Crystal record: SrCoAl6 (P4/mmm)

The starting structure is a guess, made by putting other elements into a known structure and scaling its cell.

How was it computed?
Our DFT code relaxed the cell in r2SCAN, with our DFT code's soft PAW datasets, plane waves to 500 eV, Gaussian smearing of 0.1 eV. A copy was also relaxed with the hybrid HSE06 (our DFT code).

Computing times, on virtual CPUs of a shared AMD EPYC server
Method | k-points | One run
r2SCAN (our DFT code) | 10×10×5 | 60 s on 1 CPU
r2SCAN+rVV10 (our DFT code) | 10×10×5 | 43 s on 1 CPU
HSE06 (our DFT code) | 8×8×4 | 1.8 min on 4 CPUs
PBEsol+DMFT (w2dynamics) | 8×8×4 | not given
One run is the wall time to compute the 8-atom cell from scratch, at fixed geometry with those k-points, plus any analysis of its bands, orbitals and charges, which differs between methods. DMFT's k-points and times are for primitive cells, which can have fewer atoms, and one run covers its bands and all the iterations of its loop.

The properties listed below are for a state with no moment on Co. The resistivity is only the part that phonons cause in a perfect, ordered crystal, by the Boltzmann equation with harmonic phonons and no thermal expansion. In tests, half of 74 compounds measured 1.1 to 2 times r2SCAN's value, or 1.2 to 2.1 times PBEsol's, in part from their defects. A quarter measured more, carbides often several times as much, and a few about a third less than was computed. The mean over directions is the inverse of the mean conductivity, and is near a polycrystal's value. HSE06 tends to make a metal's bands too wide and its moments too large, so a GGA is often nearer to measurement.

Where are the atoms?
data_SrCoAl6
_symmetry_space_group_name_H-M 'P4/mmm'
_symmetry_Int_Tables_number 123
_cell_length_a 4.209
_cell_length_b 4.209
_cell_length_c 8.538
_cell_angle_alpha 90
_cell_angle_beta 90
_cell_angle_gamma 90
loop_
_atom_site_label
_atom_site_fract_x
_atom_site_fract_y
_atom_site_fract_z
Al1 0.5 0.5 0.1512
Al2 0 0.5 0.3475
Co1 0 0 0.5
Sr1 0 0 0

What does the calculation predict?
Method | Formation energy (eV/atom) | Volume per atom (Å³) | Resistivity from phonons at 300 K (mean over directions), in μΩ cm
r2SCAN | −0.248 | 18.90 | 15.4
HSE06 | −0.207 | 18.79 | n/a

It has no band gap in r2SCAN, and the states at the Fermi level are mainly Al p and Co d. It has none in HSE06 either. VdW-DF2 in the program VASP disagrees on the formation energy, giving −0.385 eV/atom. Dynamical mean-field theory (PBEsol+DMFT in w2dynamics; U = 7.3 eV and J = 0.88 eV on Co d) describes the paramagnet at 600 K. Such results depend on U and J. The paramagnet is a Fermi liquid. It has a mass enhancement of 1.1 and no large unscreened d moment.

What is known of its stability?
At 0 K, r2SCAN finds no imaginary vibration in a supercell of 144 atoms.